Relaxed structures: amorphous Ge10Te77Se13

A learned potential made each cell by melting and quenching, and DFT then relaxed it at 0 K.

A cell of the glass, with its volume free (10 Ge, 13 Se and 77 Te atoms), relaxed in r2SCAN+rVV10:
100
Lattice="15.2761 0 0 0 15.2761 0 0 0 15.2761" pbc="T T T"
Te 8.37 1.337 0.015
Ge 10.421 12.415 0.182
Te 6.274 12.559 0.227
Se 12.01 10.6 0.357
Te 4.483 1.096 0.472
Ge 0.298 5.962 0.486
Te 3.028 8.544 0.55
Te 2.776 12.024 0.629
Ge 10.812 0.939 0.912
Te 14.253 8.192 0.957
Te 2.746 5.903 1.425
Te 0.068 2.01 1.533
Te 8.398 11.39 1.461
Te 13.905 4.313 1.605
Se 11.509 14.021 1.585
Te 6.698 5.662 1.721
Te 1.893 14.367 2.217
Te 4.288 2.691 2.708
Te 9.349 4.07 2.741
Te 9.66 8.203 2.79
Te 6.514 8.287 2.854
Te 12.486 7.315 3.017
Te 11.438 2.183 3.172
Te 3.324 10.368 3.163
Te 14.762 13.396 3.208
Te 8.371 14.83 3.425
Te 5.819 14.005 3.675
Te 1.787 1.902 3.767
Se 0.323 9.484 3.998
Se 12.133 11.184 4.447
Ge 13.355 9.13 4.745
Te 6.339 11.423 4.805
Ge 0.504 11.705 4.921
Se 2.844 12.139 5.048
Te 8.713 4.653 5.363
Te 0.122 6.037 5.449
Te 3.448 7.999 5.39
Te 9.572 7.442 5.531
Te 6.341 7.819 5.59
Te 14.458 1.265 5.767
Te 8.861 0.9 5.855
Te 11.687 4.138 6.138
Te 3.467 0.173 6.205
Te 8.487 12.171 6.397
Ge 12.404 11.645 6.778
Te 14.456 3.913 6.892
Te 3.018 4.37 7.074
Te 13.164 7.933 7.077
Te 11.661 14.082 7.308
Te 3.179 9.85 7.444
Te 14.969 11.425 7.357
Te 7.326 14.463 7.437
Te 0.99 0.1 7.459
Te 4.725 2.25 7.589
Te 11.225 9.742 8.071
Te 10.609 2.857 8.477
Te 9.146 6.334 8.491
Te 7.832 8.719 9.028
Te 4.986 6.033 9.23
Te 3.058 12.848 9.26
Te 13.549 13.645 9.332
Te 5.672 11.97 9.391
Te 1.409 3.97 9.577
Te 2.343 8.31 9.63
Te 13.247 5.897 9.944
Te 7.086 3.452 10.03
Se 9.095 12.356 10.003
Te 12.787 3.14 10.196
Te 3.82 0.555 10.467
Te 0.269 9.857 10.556
Ge 3.416 4.838 10.973
Te 8.846 1.525 11.077
Te 10.939 6.823 11.052
Te 6.252 7.828 11.094
Te 0.091 0.581 11.497
Te 6.732 13.42 11.569
Te 12.66 15.108 11.558
Te 1.9 11.854 11.686
Se 12.339 10.813 11.788
Ge 10.061 11.561 11.927
Te 4.819 2.767 12.035
Te 0.112 3.405 12.308
Se 2.96 6.436 12.722
Te 4.238 14.224 12.721
Te 7.713 5.104 12.83
Te 0.403 6.434 13.074
Se 9.196 9.658 13.128
Ge 9.108 2.91 13.312
Te 5.829 10.84 13.318
Se 9.911 13.465 13.397
Se 12.13 7.173 13.511
Ge 11.523 9.452 13.568
Te 2.615 2.469 14.085
Te 11.444 3.805 14.112
Te 0.726 15.022 14.152
Se 12.376 1.472 14.444
Te 0.518 11.068 14.464
Se 14.297 13.133 14.524
Te 5.619 8.415 14.75
Te 8.691 6.342 15.163

A cell of the glass, with its volume free (10 Ge, 13 Se and 77 Te atoms), relaxed in r2SCAN+rVV10:
100
Lattice="15.2433 0 0 0 15.2433 0 0 0 15.2433" pbc="T T T"
Se 13.939 8.133 0.031
Te 10.212 4.516 0.097
Te 13.67 11.582 0.13
Te 5.693 13.3 0.055
Te 8.567 0.788 0.646
Te 9.843 11.549 0.596
Se 1.653 6.035 0.669
Te 2.223 9.745 0.894
Se 1.973 13.766 1.069
Se 10.138 7.65 1.333
Se 13.309 4.743 1.502
Te 10.815 14.494 1.473
Ge 1.904 3.874 1.637
Te 6.44 7.309 1.707
Te 15.11 15.077 1.814
Te 12.226 1.641 2.034
Te 4.381 3.64 2.354
Ge 10.417 9.81 2.36
Te 7.054 12.685 2.417
Te 13.62 12.841 2.591
Te 7.238 0.625 3.122
Te 4.313 6.322 3.102
Ge 13.113 6.721 3.112
Te 7.814 3.468 3.344
Te 1.923 10.747 3.513
Te 0.139 3.348 3.572
Te 12.765 9.734 3.638
Te 10.988 5.521 4.317
Se 5.299 12.932 4.319
Se 9.056 9.646 4.364
Te 3.237 0.355 4.526
Te 4.396 10.529 4.645
Te 0.117 6.419 4.655
Te 9.719 13.753 4.96
Te 13.616 0.062 5.148
Te 11.23 1.574 5.172
Ge 11.066 9.222 5.608
Te 1.759 2.461 5.664
Te 7.525 6.646 5.709
Te 6.54 3.953 5.806
Te 0.343 8.922 5.95
Te 5.523 0.852 6.071
Te 12.162 13.119 6.226
Te 1.327 13.739 6.177
Te 12.82 3.617 6.293
Te 3.014 5.432 6.332
Te 11.474 6.881 6.637
Te 3.522 8.146 6.84
Te 8.754 2.299 7.288
Te 8.273 13.635 7.381
Te 7.295 11.071 7.519
Te 6.146 7.699 7.848
Te 14.937 12.011 7.762
Te 11.454 10.535 7.866
Te 3.683 13.269 7.903
Te 14.074 1.935 8.19
Te 14.606 5.639 8.685
Te 14.795 8.362 8.663
Te 4.337 1.601 8.884
Te 1.967 4.833 8.866
Te 2.545 10.984 8.929
Te 9.168 9.596 9.012
Te 5.501 4.129 9.083
Te 10.441 0.63 9.211
Ge 7.931 3.307 9.575
Te 14.262 13.808 9.779
Te 5.917 13.179 10.233
Te 12.311 2.421 10.268
Te 9.294 5.22 10.521
Te 4.771 10.165 10.707
Te 8.07 1.005 11.016
Te 12.605 11.988 11.008
Te 3.472 7.754 11.093
Te 12.292 8.277 11.342
Ge 3.632 2.355 11.414
Se 1.345 1.571 11.778
Te 8.057 12.424 11.934
Te 14.91 10.107 11.964
Te 4.24 14.154 12.259
Te 11.134 14.292 12.402
Te 7.294 6.096 12.53
Se 3.345 4.503 12.552
Te 1.335 12.403 12.594
Te 7.178 9.982 12.815
Se 14.624 4.839 12.94
Te 5.573 1.3 12.979
Te 10.281 1.765 13.121
Te 1.603 8.292 13.05
Ge 1.316 3.471 13.199
Se 11.029 9.622 13.157
Se 11.287 5.912 13.43
Te 13.669 14.947 13.368
Te 7.549 4.158 14.415
Te 12.798 2.094 14.47
Te 5.214 7.434 14.46
Ge 11.584 7.911 14.694
Te 5.183 10.586 14.797
Ge 14.663 5.855 15.121
Ge 1.046 11.906 15.113
Se 1.415 2.227 15.236

A cell of the glass, with its volume free (10 Ge, 13 Se and 77 Te atoms), relaxed in r2SCAN+rVV10:
100
Lattice="15.2786 0 0 0 15.2786 0 0 0 15.2786" pbc="T T T"
Te 7.903 6.652 0.01
Te 4.988 7.13 0.199
Te 13.769 10.209 0.406
Te 11.462 4.284 0.849
Te 10.781 12.294 0.882
Te 3.474 3.013 1.007
Se 6.891 13.317 1.106
Te 0.635 8.758 1.304
Te 2.323 13.82 1.727
Te 10.631 1.923 1.985
Te 9.364 5.571 2.143
Te 13.498 15.043 2.131
Te 1.223 3.538 2.489
Se 9.026 10.133 2.488
Te 5.508 0.535 2.884
Te 6.485 9.057 2.976
Te 15.169 13.062 2.967
Te 3.771 7.718 3.079
Te 3.356 11.629 3.124
Te 14.005 6.595 3.329
Te 11.545 7.899 3.259
Te 4.239 4.97 3.795
Te 12.402 10.479 4.355
Te 6.475 13.601 4.42
Ge 9.874 11.023 4.514
Te 1.659 1.789 4.649
Te 6.827 5.75 4.709
Te 9.683 13.657 4.795
Te 4.435 2.035 4.977
Te 7.699 3.168 5.156
Te 10.956 4.107 5.162
Te 0.562 9.497 5.294
Te 12.598 13.582 5.379
Te 13.314 1.202 5.466
Te 13.663 4.767 5.481
Te 6.409 10.242 5.519
Te 3.341 12.741 5.644
Te 2.812 7.998 5.822
Te 9.999 6.567 5.998
Se 8.812 9.85 6.332
Te 1.005 11.707 6.897
Te 7.219 14.517 6.939
Te 14.315 7.341 7.512
Te 1.466 4.125 7.604
Te 4.702 4.01 7.866
Te 7.399 3.066 7.992
Te 13.255 1.609 8.116
Te 13.038 13.076 8.092
Se 1.557 1.633 8.155
Te 10.452 1.796 8.186
Te 11.757 9.633 8.425
Te 6.022 7.933 8.451
Te 8.988 5.971 8.556
Te 5.045 14.637 8.632
Te 4.403 10.264 8.78
Ge 3.893 1.762 8.919
Te 10.499 13.514 9.127
Se 0.222 8.882 9.236
Te 12.997 5.824 9.454
Ge 10.887 7.429 9.515
Te 1.703 13.788 9.858
Se 8.168 10.392 9.984
Ge 10.427 11.105 10.084
Te 2.409 7.278 10.181
Te 1.016 4.897 10.31
Ge 10.242 2.055 10.792
Te 6.514 7.071 11.028
Te 7.7 2.208 11.206
Te 14.741 12.89 11.217
Se 15.059 1.926 11.442
Te 3.743 2.088 11.505
Te 4.574 10.76 11.461
Se 3.347 14.718 11.585
Te 4.302 5.559 11.688
Se 11.579 0.28 11.783
Se 11.464 3.873 11.817
Se 10.156 7.534 11.783
Te 14.26 7.805 11.757
Ge 7.139 11.343 11.904
Te 0.771 10.595 12.129
Se 11.554 11.192 12.208
Ge 12.915 2.106 12.475
Te 8.276 13.674 12.505
Ge 11.897 8.877 12.648
Te 7.807 4.358 13.309
Ge 0.544 2.647 13.623
Te 1.28 5.178 13.906
Te 13.954 6.197 14.115
Te 7.674 10.093 14.127
Te 2.369 8.28 14.414
Te 1.434 12.201 14.489
Te 2.445 1.069 14.574
Se 13.694 2.249 14.715
Te 3.882 10.887 14.84
Ge 8.527 12.449 14.799
Te 4.929 13.639 14.833
Te 12.436 14.201 14.977
Te 9.314 0.956 15.062
Te 7.044 2.519 15.241
Te 11.669 8.416 15.206

A cell of the glass, with its volume free (10 Ge, 13 Se and 77 Te atoms), relaxed in r2SCAN+rVV10:
100
Lattice="15.3025 0 0 0 15.3025 0 0 0 15.3025" pbc="T T T"
Te 4.167 9.176 0.088
Te 11.657 8.438 0.47
Te 7.911 6.516 1.192
Te 15.144 14.469 1.181
Te 2.312 6.329 1.297
Te 0.136 9.193 1.303
Te 12.674 0.123 1.439
Te 0.253 4.477 1.398
Se 8.293 10.341 1.533
Te 11.801 4.023 1.582
Ge 6.518 8.705 1.572
Te 6.117 0.649 1.839
Te 6.068 4.614 1.861
Te 9.437 2.743 2.343
Te 1.862 1.22 2.603
Te 9.654 13.752 2.564
Te 3.804 11.152 2.744
Te 6.904 13.593 2.923
Te 1.06 11.15 2.974
Te 10.765 8.104 3.148
Te 12.447 5.865 3.513
Te 5.535 9.149 4.096
Te 12.541 10.237 4.133
Te 9.947 0.66 4.186
Te 2.519 3.453 4.294
Te 2.155 14.499 4.449
Se 13.952 1.49 4.627
Te 13.161 13.155 4.613
Te 5.374 5.728 4.741
Te 1.466 8.278 4.992
Te 6.28 3.059 5.13
Ge 15.021 14.796 5.494
Se 5.897 15.258 5.5
Te 8.967 3.701 5.832
Te 14.583 3.629 5.856
Te 7.614 8.772 6.25
Te 9.133 11.48 6.239
Te 10.246 7.525 6.367
Ge 11.243 9.962 6.437
Te 5.435 12.783 6.408
Se 0.357 10.005 6.487
Te 13.359 6.965 6.669
Te 2.244 2.367 6.784
Te 10.833 13.755 6.762
Te 1.855 6.308 6.921
Te 2.301 11.709 6.851
Te 4.403 9.943 7.141
Te 12.029 4.024 7.248
Te 4.638 6.376 7.413
Te 4.999 1.417 7.455
Te 11.928 1.344 7.972
Te 15.015 14.089 8.01
Se 12.561 10.351 8.431
Te 8.661 14.941 8.405
Te 9.044 3.709 8.614
Te 6.867 12.948 8.855
Ge 13.216 8.079 8.984
Te 3.838 14.48 9.16
Te 7.752 6.101 9.312
Te 2.293 8.539 9.387
Te 1.248 0.45 9.644
Te 3.872 4.064 9.643
Te 14.658 4.416 9.976
Se 6.471 9.143 10.146
Te 13.544 1.806 10.264
Se 11.482 7.113 10.387
Se 9.616 11.065 10.383
Te 15.261 7.617 10.632
Te 14.689 12.022 11.095
Te 6.067 5.018 11.15
Te 2.73 10.692 11.179
Te 5.166 0.356 11.315
Ge 12.654 5.293 11.402
Te 11.886 14.115 11.429
Te 10.971 3.29 11.645
Ge 7.961 10.13 11.729
Te 9.297 15.098 11.746
Te 3.314 2.461 11.919
Ge 5.012 9.744 11.96
Ge 11.128 11.717 12.115
Te 13.146 10.062 12.246
Te 1.986 5.306 12.849
Se 6.392 11.478 12.907
Se 8.838 8.452 13.186
Se 4.872 7.805 13.315
Te 9.276 4.782 13.386
Te 14.866 2.055 13.478
Te 15.03 13.517 13.472
Te 7.533 2.647 13.591
Se 13.32 6.011 13.601
Ge 15.172 4.548 14.093
Te 1.367 9.754 14.182
Se 9.988 12.058 14.19
Te 12.241 1.655 14.303
Te 2.253 12.738 14.385
Te 9.119 0.576 14.535
Te 5.577 15.144 14.523
Te 2.845 0.238 14.619
Ge 9.64 9.831 14.934
Te 4.002 4.76 15.04

A cell of the glass, with its volume free (10 Ge, 13 Se and 77 Te atoms), relaxed in r2SCAN+rVV10:
100
Lattice="15.3035 0 0 0 15.3035 0 0 0 15.3035" pbc="T T T"
Te 4.4 0.145 0.071
Te 5.947 7.826 0.356
Te 2.995 11.423 0.522
Te 7.845 13.327 0.578
Te 0.307 1.707 0.725
Te 3.836 3.398 0.931
Te 13.722 13.192 1.007
Ge 8.094 9.019 1.229
Te 7.273 1.247 1.339
Ge 11.298 14.119 1.272
Te 1.003 6.848 1.4
Se 9.922 7.486 1.458
Se 12.835 6.165 1.793
Te 6.539 3.825 2.019
Ge 14.071 0.176 2.24
Se 11.822 0.993 2.286
Te 4.952 12.215 2.418
Se 9.417 4.008 2.588
Te 0.558 11.236 2.642
Te 3.356 6.347 2.734
Te 4.039 9.091 2.795
Se 11.942 9.753 2.815
Te 14.73 4.72 2.93
Te 9.887 12.781 2.997
Ge 9.271 6.195 3.37
Te 7.795 10.427 3.456
Te 4.545 0.73 3.641
Ge 12.655 7.612 3.683
Se 6.985 6.561 4.028
Te 12.518 3.322 4.217
Te 13.429 11.372 4.162
Te 3.495 13.452 4.352
Se 15.108 15.183 4.371
Te 2.303 10.345 4.694
Te 1.815 3.382 4.819
Te 14.953 7.507 4.899
Te 8.234 14.69 4.971
Te 10.854 6.765 5.354
Ge 13.803 1.505 5.549
Te 7.242 8.545 5.594
Te 8.583 3.257 5.812
Te 4.555 1.862 6.129
Te 2.954 5.914 6.072
Te 14.171 9.758 6.37
Te 7.168 12.511 6.397
Se 11.862 0.487 6.534
Te 7.204 1.151 7.038
Te 0.123 2.958 7.039
Te 9.793 11.598 7.108
Te 4.67 10.4 7.21
Se 12.575 11.847 7.833
Te 9.047 4.939 7.904
Te 6.486 6.489 7.97
Te 3.743 7.935 8.194
Ge 12.547 14.176 8.18
Te 13.595 6.365 8.533
Te 2.54 4.968 8.716
Se 14.825 14.397 8.683
Te 12.95 2.444 9.219
Te 11.255 7.66 9.198
Te 3.226 11.856 9.161
Te 2.492 0.538 9.454
Ge 9.777 12.442 9.567
Te 14.743 10.276 9.681
Te 4.985 4.105 9.817
Se 10.766 14.637 9.777
Te 7.661 8.102 9.879
Ge 15.187 1.11 9.995
Te 6.208 14.63 10.122
Ge 12.431 9.472 10.681
Te 9.303 2.322 10.796
Te 13.453 4.647 10.804
Te 0.813 8.187 10.844
Te 7.427 12.262 10.755
Te 4.426 10.475 11.262
Se 10.867 11.173 11.353
Te 0.956 3.711 11.482
Te 3.629 2.251 11.617
Te 8.358 4.713 11.769
Te 2.257 14.229 11.861
Te 13.065 13.341 12.08
Te 7.463 0.726 12.234
Te 14.871 0.228 12.572
Te 6.423 7.975 12.73
Te 2.215 9.579 12.76
Te 12.629 8.124 12.948
Te 12.425 1.911 13.017
Te 9.254 8.138 12.976
Se 14.786 11.59 12.995
Te 3.406 6.448 13.331
Te 4.911 4.08 13.763
Te 5.833 13.59 13.845
Te 1.014 5.257 14.2
Te 10.105 13.911 14.248
Te 9.257 4.668 14.45
Te 9.087 10.422 14.55
Te 9.336 1.95 14.693
Te 13.625 10.11 14.698
Te 1.982 13.919 14.984
Te 13.589 3.312 15.123

A cell of the glass, with its volume free (10 Ge, 13 Se and 77 Te atoms), relaxed in r2SCAN+rVV10:
100
Lattice="15.2866 0 0 0 15.2866 0 0 0 15.2866" pbc="T T T"
Te 12.657 12.502 0.124
Se 2.245 2.41 0.361
Te 13.462 9.666 0.507
Te 6.633 7.482 0.645
Te 11.121 15.08 0.83
Te 4.703 14.71 0.852
Te 8.869 4.183 1.014
Te 10.152 11.066 0.978
Te 0.683 7.693 1.321
Ge 9.142 13.441 1.342
Ge 0.772 3.834 1.715
Te 7.373 10.297 1.696
Te 5.933 1.683 1.846
Te 2.086 15.089 1.851
Te 2.454 5.877 2.448
Te 14.065 2.212 2.484
Te 4.838 7.821 2.91
Te 12.199 4.87 3.004
Ge 13.687 10.344 3.01
Te 13.621 12.988 2.971
Te 10.342 7.017 3.107
Te 0.84 9.44 3.552
Te 4.623 12.06 3.588
Te 1.994 12.81 3.593
Te 7.836 13.66 3.61
Te 9.532 1.931 3.834
Te 6.068 5.389 3.759
Te 5.253 0.92 4.569
Se 14.854 1.007 4.599
Te 11.887 9.192 4.65
Te 3.051 2.663 4.757
Te 13.816 6.341 4.943
Te 9.984 13.135 5.164
Te 7.35 2.782 5.288
Se 0.431 4.615 5.355
Te 7.572 8.821 5.551
Te 10.824 0.494 5.818
Te 9.421 6.746 5.758
Te 3.165 8.56 5.803
Te 14.051 13.241 5.864
Te 4.478 4.742 5.998
Ge 14.542 2.74 6.214
Te 5.232 11.444 6.278
Te 0.282 10.504 6.66
Te 12.796 10.953 6.945
Te 12.174 3.443 7.02
Te 6.644 13.714 7.034
Te 5.454 7.723 7.207
Te 2.273 13.585 7.319
Te 0.086 7.701 7.41
Se 0.091 1.725 8.202
Te 8.956 10.165 8.255
Te 4.423 14.998 8.292
Te 12.798 7.733 8.52
Ge 13.054 1.763 8.845
Te 3.147 4.147 8.994
Se 9.385 2.303 9.125
Te 12.17 14.616 9.063
Se 7.958 5.991 9.175
Te 6.295 10.525 9.366
Te 3.668 6.785 9.68
Ge 1.691 12.672 9.726
Se 14.801 11.647 9.795
Te 10.122 4.609 9.87
Te 5.475 2.9 10.244
Te 10.606 11.107 10.343
Te 1.024 7.709 10.565
Te 8.767 7.843 10.732
Te 9.319 13.536 10.674
Te 14.697 4.784 10.844
Te 1.627 15.049 10.78
Te 3.307 10.941 10.912
Te 13.396 8.606 11.136
Te 8.072 1.438 11.154
Te 12.629 2.902 11.173
Ge 7.174 12.146 11.284
Te 13.212 14.996 11.831
Te 1.574 3.305 11.881
Se 5.758 13.93 11.963
Te 13.876 12.278 12.138
Te 4.724 5.891 12.54
Te 4.558 1.922 12.675
Ge 3.856 12.744 12.753
Te 12.67 6.54 12.893
Se 7.434 10.428 12.963
Te 8.452 6.494 13.198
Te 1.262 8.004 13.416
Te 3.969 8.383 13.416
Te 1.848 14.309 13.423
Te 9.862 0.983 13.668
Ge 0.386 2.547 14.09
Te 10.625 7.854 14.244
Se 14.441 0.533 14.278
Te 6.818 3.012 14.41
Te 10.877 3.361 14.608
Se 4.252 11.615 14.859
Ge 6.655 11.594 14.851
Se 7.51 13.841 14.88
Se 14.558 4.385 15.133
Te 5.076 5.061 15.27
